Relaxed structures from a DFT study of these cases:
- pinacolborane adsorbed on bare W(110)
- the reaction HBpin → B(pin)* + H* (HBpin = pinacolborane) on bare W(110)
- the reaction HBpin → C6H12BO2* + H* (by C-H scission; HBpin = pinacolborane) on bare W(110)

They can include metastable forms and reference structures, such as a clean host or a free molecule. Learned potentials proposed many of the starting structures, and made any amorphous part.

A slab (BC6H13O2W64), relaxed in r2SCAN+rVV10 with the first 32 atoms held:
86
Lattice="10.9511 0 0 -3.6504 10.3248 0 0 0 27.5" pbc="T T F"
W 0.913 1.291 6
W 3.65 1.291 6
W 6.388 1.291 6
W 9.126 1.291 6
W 0 3.872 6
W 2.738 3.872 6
W 5.476 3.872 6
W 8.213 3.872 6
W -0.913 6.453 6
W 1.825 6.453 6
W 4.563 6.453 6
W 7.301 6.453 6
W -1.825 9.034 6
W 0.913 9.034 6
W 3.65 9.034 6
W 6.388 9.034 6
W 0 0 8.235
W 2.738 0 8.235
W 5.476 0 8.235
W 8.213 0 8.235
W -0.913 2.581 8.235
W 1.825 2.581 8.235
W 4.563 2.581 8.235
W 7.301 2.581 8.235
W -1.825 5.162 8.235
W 0.913 5.162 8.235
W 3.65 5.162 8.235
W 6.388 5.162 8.235
W -2.738 7.744 8.235
W 0 7.744 8.235
W 2.738 7.744 8.235
W 5.476 7.744 8.235
W 0.911 1.29 10.485
W 3.653 1.288 10.482
W 6.388 1.293 10.471
W 9.125 1.293 10.475
W -0.003 3.873 10.476
W 2.724 3.862 10.456
W 5.468 3.878 10.486
W 8.207 3.877 10.478
W 1.833 6.448 10.48
W -0.909 6.45 10.468
W 4.577 6.455 10.484
W 7.288 6.457 10.488
W -1.825 9.033 10.479
W 0.914 9.033 10.474
W 3.656 9.03 10.48
W 6.389 9.042 10.472
W 2.736 0.001 12.646
W 5.475 0.007 12.648
W 8.211 0.018 12.627
W 10.947 0.008 12.639
W -0.912 2.582 12.646
W 1.822 2.582 12.63
W 4.565 2.559 12.63
W 7.3 2.57 12.635
W -1.801 5.156 12.628
W 0.899 5.164 12.644
W -2.735 7.747 12.618
W 0.003 7.746 12.636
W 2.693 7.776 12.625
W 6.433 5.137 12.703
W 3.638 5.17 12.679
W 5.46 7.772 12.721
B 4.934 5.969 14.385
H 3.754 5.369 14.557
O 4.969 7.342 14.854
O 6.037 5.299 15.022
H 8.068 7.281 15
H 8.592 5.659 15.505
H 6.945 8.954 15.657
C 8.01 6.535 15.803
C 6.587 6.128 16.113
C 5.589 7.346 16.191
C 6.225 8.695 16.434
H 5.45 9.463 16.443
H -2.469 6.982 16.681
H 3.919 6.173 16.944
H 3.707 7.925 17.019
C 4.427 7.117 17.147
H 7.304 4.428 17.196
C 6.584 5.234 17.343
H 6.729 8.704 17.402
H 5.605 4.791 17.513
H 6.878 5.8 18.229
H 4.768 7.113 18.183

A slab (BC6H13O2W64), relaxed in r2SCAN+rVV10 with the first 32 atoms held:
86
Lattice="10.9511 0 0 -3.6504 10.3248 0 0 0 27.5" pbc="T T F"
W 0.913 1.291 6
W 3.65 1.291 6
W 6.388 1.291 6
W 9.126 1.291 6
W 0 3.872 6
W 2.738 3.872 6
W 5.476 3.872 6
W 8.213 3.872 6
W -0.913 6.453 6
W 1.825 6.453 6
W 4.563 6.453 6
W 7.301 6.453 6
W -1.825 9.034 6
W 0.913 9.034 6
W 3.65 9.034 6
W 6.388 9.034 6
W 0 0 8.235
W 2.738 0 8.235
W 5.476 0 8.235
W 8.213 0 8.235
W -0.913 2.581 8.235
W 1.825 2.581 8.235
W 4.563 2.581 8.235
W 7.301 2.581 8.235
W -1.825 5.162 8.235
W 0.913 5.162 8.235
W 3.65 5.162 8.235
W 6.388 5.162 8.235
W -2.738 7.744 8.235
W 0 7.744 8.235
W 2.738 7.744 8.235
W 5.476 7.744 8.235
W 0.921 1.285 10.481
W 3.665 1.292 10.486
W 6.376 1.295 10.488
W 9.129 1.288 10.468
W 0.001 3.871 10.474
W 2.743 3.867 10.481
W 5.476 3.879 10.472
W 8.213 3.87 10.479
W -0.91 6.451 10.482
W 1.825 6.455 10.471
W 4.561 6.455 10.475
W 7.299 6.453 10.485
W -1.838 9.025 10.456
W 0.905 9.04 10.487
W 3.644 9.039 10.477
W 6.385 9.036 10.476
W 10.936 0.002 12.645
W -0.909 2.584 12.635
W 1.781 2.614 12.625
W 7.303 2.586 12.619
W -1.826 5.163 12.647
W 0.912 5.168 12.649
W 3.648 5.182 12.627
W 6.385 5.171 12.64
W 0.002 7.72 12.63
W 2.737 7.733 12.636
W 5.477 7.744 12.646
W 8.21 7.744 12.63
W 4.589 10.318 12.628
W 2.725 0.007 12.68
W 4.548 2.61 12.72
W 1.872 10.3 12.704
B 4.023 0.808 14.382
H 2.853 0.196 14.56
O 4.053 2.179 14.858
O 5.138 0.144 15.009
H 7.141 2.168 14.979
H 7.698 0.545 15.455
H 5.997 3.815 15.66
C 7.106 1.408 15.77
C 5.693 0.975 16.096
C 4.679 2.177 16.192
C 5.295 3.533 16.445
H 4.508 4.288 16.478
H 7.583 1.851 16.647
H 3.034 0.968 16.942
H 2.79 2.715 17.032
C 3.526 1.919 17.151
H 2.8 9.606 17.158
C 5.721 0.075 17.32
H 5.816 3.537 17.405
H 1.101 9.941 17.501
H 6.02 0.64 18.206
H 3.871 1.913 18.185

A slab (BC6H13O2W64), relaxed in r2SCAN+rVV10 with the first 32 atoms held:
86
Lattice="10.9511 0 0 -3.6504 10.3248 0 0 0 27.5" pbc="T T F"
W 0.913 1.291 6
W 3.65 1.291 6
W 6.388 1.291 6
W 9.126 1.291 6
W 0 3.872 6
W 2.738 3.872 6
W 5.476 3.872 6
W 8.213 3.872 6
W -0.913 6.453 6
W 1.825 6.453 6
W 4.563 6.453 6
W 7.301 6.453 6
W -1.825 9.034 6
W 0.913 9.034 6
W 3.65 9.034 6
W 6.388 9.034 6
W 0 0 8.235
W 2.738 0 8.235
W 5.476 0 8.235
W 8.213 0 8.235
W -0.913 2.581 8.235
W 1.825 2.581 8.235
W 4.563 2.581 8.235
W 7.301 2.581 8.235
W -1.825 5.162 8.235
W 0.913 5.162 8.235
W 3.65 5.162 8.235
W 6.388 5.162 8.235
W -2.738 7.744 8.235
W 0 7.744 8.235
W 2.738 7.744 8.235
W 5.476 7.744 8.235
W 3.665 9.055 10.445
W 0.915 1.283 10.479
W 3.652 1.287 10.468
W 6.387 1.297 10.474
W 9.127 1.293 10.482
W -0.008 3.865 10.468
W 2.737 3.875 10.491
W 5.466 3.882 10.481
W 8.21 3.875 10.479
W -0.907 6.448 10.486
W 1.819 6.444 10.481
W 4.554 6.458 10.494
W 7.299 6.453 10.477
W -1.818 9.026 10.481
W 0.917 9.029 10.481
W 6.396 9.032 10.483
W 5.466 0.021 12.635
W 8.222 0.009 12.623
W 1.816 2.536 12.614
W 4.548 2.57 12.642
W 7.297 2.588 12.64
W 10.036 2.578 12.633
W -1.816 5.165 12.64
W 6.366 5.166 12.647
W -2.726 7.736 12.644
W 5.49 7.744 12.64
W -0.898 10.302 12.641
W 7.301 10.317 12.646
W 3.662 5.104 12.7
W 0.894 5.153 12.679
W 0.022 7.735 12.685
W 2.748 7.797 12.662
H 2.966 7.552 14.442
O 2.154 5.405 14.515
B 1.755 6.855 14.5
H -0.566 5.032 15.369
H 0.884 3.258 15.487
H 2.62 2.9 15.609
O 1.158 7.122 15.724
H 4.253 4.687 15.858
C 1.803 3.495 16.028
C 2.135 4.962 15.96
C -0.371 5.384 16.387
H 3.781 6.307 16.398
C 3.535 5.246 16.464
C 1.043 5.925 16.532
H -1.075 6.189 16.6
H 1.671 3.197 17.071
H -0.557 4.56 17.079
H 3.638 4.924 17.501
C 1.303 6.321 17.976
H 2.244 6.857 18.078
H 0.498 6.974 18.313
H 1.322 5.439 18.619

A slab (BC6H13O2W64), relaxed in r2SCAN+rVV10 with the first 32 atoms held:
86
Lattice="10.9511 0 0 -3.6504 10.3248 0 0 0 27.5" pbc="T T F"
W 0.913 1.291 6
W 3.65 1.291 6
W 6.388 1.291 6
W 9.126 1.291 6
W 0 3.872 6
W 2.738 3.872 6
W 5.476 3.872 6
W 8.213 3.872 6
W -0.913 6.453 6
W 1.825 6.453 6
W 4.563 6.453 6
W 7.301 6.453 6
W -1.825 9.034 6
W 0.913 9.034 6
W 3.65 9.034 6
W 6.388 9.034 6
W 0 0 8.235
W 2.738 0 8.235
W 5.476 0 8.235
W 8.213 0 8.235
W -0.913 2.581 8.235
W 1.825 2.581 8.235
W 4.563 2.581 8.235
W 7.301 2.581 8.235
W -1.825 5.162 8.235
W 0.913 5.162 8.235
W 3.65 5.162 8.235
W 6.388 5.162 8.235
W -2.738 7.744 8.235
W 0 7.744 8.235
W 2.738 7.744 8.235
W 5.476 7.744 8.235
W 0.906 1.296 10.477
W 3.647 1.293 10.476
W 6.375 1.281 10.456
W 9.118 1.297 10.486
W -0.013 3.876 10.487
W 2.741 3.869 10.468
W 5.484 3.866 10.48
W 8.228 3.873 10.485
W 7.307 6.448 10.481
W -0.913 6.46 10.472
W 1.825 6.452 10.479
W 4.564 6.452 10.474
W -1.827 9.036 10.475
W 0.911 9.034 10.485
W 3.653 9.032 10.482
W 6.388 9.036 10.47
W 2.738 0.001 12.645
W 5.473 0.001 12.63
W 1.849 2.576 12.629
W 4.549 2.584 12.643
W 0.915 5.169 12.615
W 3.654 5.165 12.636
W 6.345 5.195 12.624
W 2.736 7.744 12.646
W 5.475 7.749 12.648
W -2.74 7.761 12.627
W -0.003 7.752 12.64
W 4.565 10.302 12.629
W 7.3 10.313 12.634
W -0.868 2.554 12.703
W 7.286 2.589 12.679
W 9.114 5.189 12.724
B 8.585 3.381 14.384
H 7.404 2.789 14.56
O 8.639 4.751 14.858
O 9.688 2.698 15.009
H 0.824 4.617 15.038
H 1.287 2.981 15.54
H -0.299 6.32 15.646
C 0.727 3.873 15.835
C -0.712 3.502 16.117
C 9.266 4.744 16.193
C -1.017 6.077 16.43
H -1.773 6.863 16.449
H 1.194 4.294 16.727
H 7.565 3.62 16.95
H 7.407 5.377 17.031
H -0.063 1.769 17.187
C 8.103 4.547 17.154
C -0.759 2.594 17.336
H -0.501 6.074 17.392
H 9.197 2.179 17.489
H -0.459 3.14 18.233
H 8.447 4.53 18.188

A slab (BC6H13O2W64), relaxed in r2SCAN+rVV10 with the first 32 atoms held:
86
Lattice="10.9511 0 0 -3.6504 10.3248 0 0 0 27.5" pbc="T T F"
W 0.913 1.291 6
W 3.65 1.291 6
W 6.388 1.291 6
W 9.126 1.291 6
W 0 3.872 6
W 2.738 3.872 6
W 5.476 3.872 6
W 8.213 3.872 6
W -0.913 6.453 6
W 1.825 6.453 6
W 4.563 6.453 6
W 7.301 6.453 6
W -1.825 9.034 6
W 0.913 9.034 6
W 3.65 9.034 6
W 6.388 9.034 6
W 0 0 8.235
W 2.738 0 8.235
W 5.476 0 8.235
W 8.213 0 8.235
W -0.913 2.581 8.235
W 1.825 2.581 8.235
W 4.563 2.581 8.235
W 7.301 2.581 8.235
W -1.825 5.162 8.235
W 0.913 5.162 8.235
W 3.65 5.162 8.235
W 6.388 5.162 8.235
W -2.738 7.744 8.235
W 0 7.744 8.235
W 2.738 7.744 8.235
W 5.476 7.744 8.235
W -0.018 3.855 10.448
W 0.917 1.289 10.483
W 3.651 1.293 10.477
W 6.387 1.293 10.479
W 9.123 1.286 10.48
W 2.728 3.875 10.494
W 5.468 3.876 10.477
W 8.206 3.871 10.469
W -0.909 6.448 10.478
W 7.303 6.45 10.463
W 1.831 6.456 10.491
W 4.558 6.453 10.484
W -1.821 9.034 10.477
W 0.92 9.03 10.485
W 3.649 9.043 10.476
W 6.39 9.037 10.478
W 8.212 0.01 12.64
W -0.902 2.586 12.623
W 4.566 2.589 12.642
W 7.304 2.595 12.636
W 6.4 5.178 12.633
W -2.743 7.761 12.634
W 5.508 7.765 12.612
W -0.912 10.322 12.648
W 1.826 10.308 12.641
W 0.003 0.015 12.65
W 1.834 2.571 12.658
W 0.899 5.137 12.684
W 3.705 5.162 12.686
W 9.108 5.171 12.651
W -0.016 7.761 12.67
W 2.729 7.757 12.689
H -0.392 6.037 13.741
B 1.972 5.488 14.607
O 3.053 6.468 14.563
H 5.165 7.978 15.483
H 5.519 6.245 15.647
H 2.884 8.831 15.645
H 4.381 4.219 15.652
O 1.83 5.066 15.896
C 3.45 6.796 15.993
C 4.929 7.068 16.048
H 1.567 7.832 16.281
C 2.639 8.026 16.343
C 3.995 4.378 16.663
C 2.966 5.498 16.702
H 3.515 3.453 16.985
H 5.23 7.243 17.085
H 4.836 4.587 17.326
H 2.883 8.362 17.352
C 2.477 5.729 18.117
H 1.628 6.409 18.14
H 2.168 4.776 18.547
H 3.278 6.14 18.736

A slab (BC6H13O2W64), relaxed in r2SCAN+rVV10 with the first 32 atoms held:
86
Lattice="10.9511 0 0 -3.6504 10.3248 0 0 0 27.5" pbc="T T F"
W 0.913 1.291 6
W 3.65 1.291 6
W 6.388 1.291 6
W 9.126 1.291 6
W 0 3.872 6
W 2.738 3.872 6
W 5.476 3.872 6
W 8.213 3.872 6
W -0.913 6.453 6
W 1.825 6.453 6
W 4.563 6.453 6
W 7.301 6.453 6
W -1.825 9.034 6
W 0.913 9.034 6
W 3.65 9.034 6
W 6.388 9.034 6
W 0 0 8.235
W 2.738 0 8.235
W 5.476 0 8.235
W 8.213 0 8.235
W -0.913 2.581 8.235
W 1.825 2.581 8.235
W 4.563 2.581 8.235
W 7.301 2.581 8.235
W -1.825 5.162 8.235
W 0.913 5.162 8.235
W 3.65 5.162 8.235
W 6.388 5.162 8.235
W -2.738 7.744 8.235
W 0 7.744 8.235
W 2.738 7.744 8.235
W 5.476 7.744 8.235
W 0.913 1.293 10.486
W 3.648 1.29 10.481
W 6.39 1.289 10.472
W 9.123 1.291 10.477
W -0.001 3.874 10.478
W 2.732 3.873 10.476
W 5.459 3.867 10.469
W 8.211 3.874 10.474
W 1.833 6.445 10.476
W 4.571 6.446 10.498
W -0.913 6.451 10.468
W 7.295 6.468 10.47
W -1.826 9.037 10.479
W 0.911 9.036 10.471
W 3.661 9.027 10.483
W 6.385 9.043 10.472
W 0.004 0.011 12.635
W 5.469 0.005 12.635
W 8.214 0.017 12.641
W 1.821 2.581 12.645
W 4.559 2.559 12.621
W 7.306 2.563 12.641
W 10.033 2.582 12.648
W -1.814 5.161 12.64
W 0.895 5.157 12.627
W -0.014 7.747 12.626
W -2.717 7.754 12.614
W 2.704 7.755 12.617
W 2.733 0.005 12.652
W 6.416 5.125 12.651
W 3.627 5.161 12.726
W 5.472 7.787 12.729
B 5.311 5.944 14.416
H 6.391 5.141 14.52
O 5.566 7.267 14.912
H 2.529 7.77 14.936
O 4.141 5.443 15.062
H 1.681 6.295 15.471
H 3.907 9.216 15.66
C 2.422 7.042 15.76
C 3.725 6.375 16.131
C 4.93 7.389 16.23
C 4.545 8.833 16.459
H 5.447 9.444 16.493
H 2.033 7.618 16.602
H 6.332 5.93 17.019
H 6.866 7.611 17.104
H 2.667 4.856 17.203
C 6.005 6.952 17.214
C 3.515 5.521 17.37
H 4.021 8.94 17.411
H 4.39 4.912 17.588
H 3.294 6.149 18.235
H 5.645 7.014 18.242

A slab (BC6H13O2W64), relaxed in r2SCAN+rVV10 with the first 32 atoms held:
86
Lattice="10.9511 0 0 -3.6504 10.3248 0 0 0 27.5" pbc="T T F"
W 0.913 1.291 6
W 3.65 1.291 6
W 6.388 1.291 6
W 9.126 1.291 6
W 0 3.872 6
W 2.738 3.872 6
W 5.476 3.872 6
W 8.213 3.872 6
W -0.913 6.453 6
W 1.825 6.453 6
W 4.563 6.453 6
W 7.301 6.453 6
W -1.825 9.034 6
W 0.913 9.034 6
W 3.65 9.034 6
W 6.388 9.034 6
W 0 0 8.235
W 2.738 0 8.235
W 5.476 0 8.235
W 8.213 0 8.235
W -0.913 2.581 8.235
W 1.825 2.581 8.235
W 4.563 2.581 8.235
W 7.301 2.581 8.235
W -1.825 5.162 8.235
W 0.913 5.162 8.235
W 3.65 5.162 8.235
W 6.388 5.162 8.235
W -2.738 7.744 8.235
W 0 7.744 8.235
W 2.738 7.744 8.235
W 5.476 7.744 8.235
W -1.844 9.014 10.45
W 0.915 1.285 10.492
W 3.654 1.297 10.482
W 6.381 1.294 10.486
W 9.126 1.29 10.478
W 0.011 3.859 10.483
W 2.739 3.866 10.489
W 5.485 3.879 10.465
W 8.22 3.869 10.479
W -0.91 6.446 10.474
W 7.3 6.445 10.478
W 1.825 6.453 10.467
W 4.562 6.46 10.477
W 0.913 9.035 10.482
W 3.642 9.041 10.481
W 6.381 9.037 10.482
W 8.198 0.008 12.644
W -0.89 2.576 12.648
W 7.302 2.586 12.639
W -1.811 5.165 12.644
W 0.936 5.156 12.645
W 3.661 5.206 12.618
W 6.399 5.176 12.627
W -2.73 7.732 12.647
W 0.034 7.705 12.638
W 2.731 7.754 12.645
W 5.475 7.759 12.644
W 10.931 0.007 12.659
W 1.819 2.616 12.71
W 4.598 2.591 12.655
W -0.937 10.239 12.657
W 1.793 10.32 12.693
H -2.389 9.434 13.77
B 3.789 0.904 14.416
O 3.298 2.309 14.492
H 5.994 2.642 15.423
H 4.563 4.42 15.544
H 2.83 4.791 15.645
O 4.249 0.561 15.663
H 1.173 3.011 15.8
C 3.286 2.717 15.952
C 3.633 4.178 16.063
H 1.622 1.375 16.316
C 5.776 2.256 16.423
C 1.871 2.433 16.413
C 4.352 1.73 16.524
H 6.467 1.435 16.617
H 5.956 3.051 17.148
H 3.747 4.447 17.116
H 1.745 2.736 17.453
C 4.054 1.282 17.943
H 3.105 0.753 18.003
H 4.845 0.609 18.274
H 4.028 2.14 18.617

A slab (BC6H13O2W64), relaxed in r2SCAN+rVV10 with the first 32 atoms held:
86
Lattice="10.9511 0 0 -3.6504 10.3248 0 0 0 27.5" pbc="T T F"
W 0.913 1.291 6
W 3.65 1.291 6
W 6.388 1.291 6
W 9.126 1.291 6
W 0 3.872 6
W 2.738 3.872 6
W 5.476 3.872 6
W 8.213 3.872 6
W -0.913 6.453 6
W 1.825 6.453 6
W 4.563 6.453 6
W 7.301 6.453 6
W -1.825 9.034 6
W 0.913 9.034 6
W 3.65 9.034 6
W 6.388 9.034 6
W 0 0 8.235
W 2.738 0 8.235
W 5.476 0 8.235
W 8.213 0 8.235
W -0.913 2.581 8.235
W 1.825 2.581 8.235
W 4.563 2.581 8.235
W 7.301 2.581 8.235
W -1.825 5.162 8.235
W 0.913 5.162 8.235
W 3.65 5.162 8.235
W 6.388 5.162 8.235
W -2.738 7.744 8.235
W 0 7.744 8.235
W 2.738 7.744 8.235
W 5.476 7.744 8.235
W 0.912 1.287 10.484
W 3.647 1.289 10.474
W 6.389 1.291 10.472
W 9.128 1.297 10.475
W -0.004 3.873 10.477
W 2.729 3.868 10.462
W 5.455 3.874 10.472
W 8.206 3.877 10.475
W 1.834 6.445 10.481
W -0.916 6.453 10.467
W 4.554 6.46 10.509
W 7.291 6.468 10.47
W -1.82 9.035 10.479
W 0.925 9.026 10.482
W 3.672 9.039 10.466
W 6.389 9.044 10.465
W 0 0.007 12.632
W 5.462 0.017 12.641
W 8.227 0.01 12.632
W 1.818 2.579 12.64
W 4.532 2.584 12.609
W 10.039 2.575 12.645
W 0.882 5.142 12.609
W 9.119 5.148 12.639
W -2.717 7.748 12.61
W -0.019 7.748 12.629
W 2.741 0.016 12.65
W 7.297 2.576 12.663
W 6.41 5.12 12.658
W 3.609 5.156 12.736
W 5.467 7.787 12.72
W 2.705 7.752 12.754
H 6.94 0.89 13.74
B 5.274 5.978 14.393
H 6.295 5.132 14.539
O 4.027 5.528 14.945
O 5.552 7.295 14.895
C 2.425 7.432 14.934
H 1.459 6.923 15.064
H 2.284 8.408 15.409
H 4.094 9.441 15.432
C 3.443 6.65 15.753
C 4.72 7.485 16.096
C 4.51 8.962 16.319
H 5.466 9.435 16.548
H 1.962 5.372 16.608
C 2.792 5.99 16.953
H 5.71 5.814 17.077
C 5.543 6.881 17.227
H 3.832 9.125 17.159
H 6.511 7.381 17.26
H 3.485 5.358 17.507
H 2.39 6.755 17.622
H 5.043 7.024 18.186
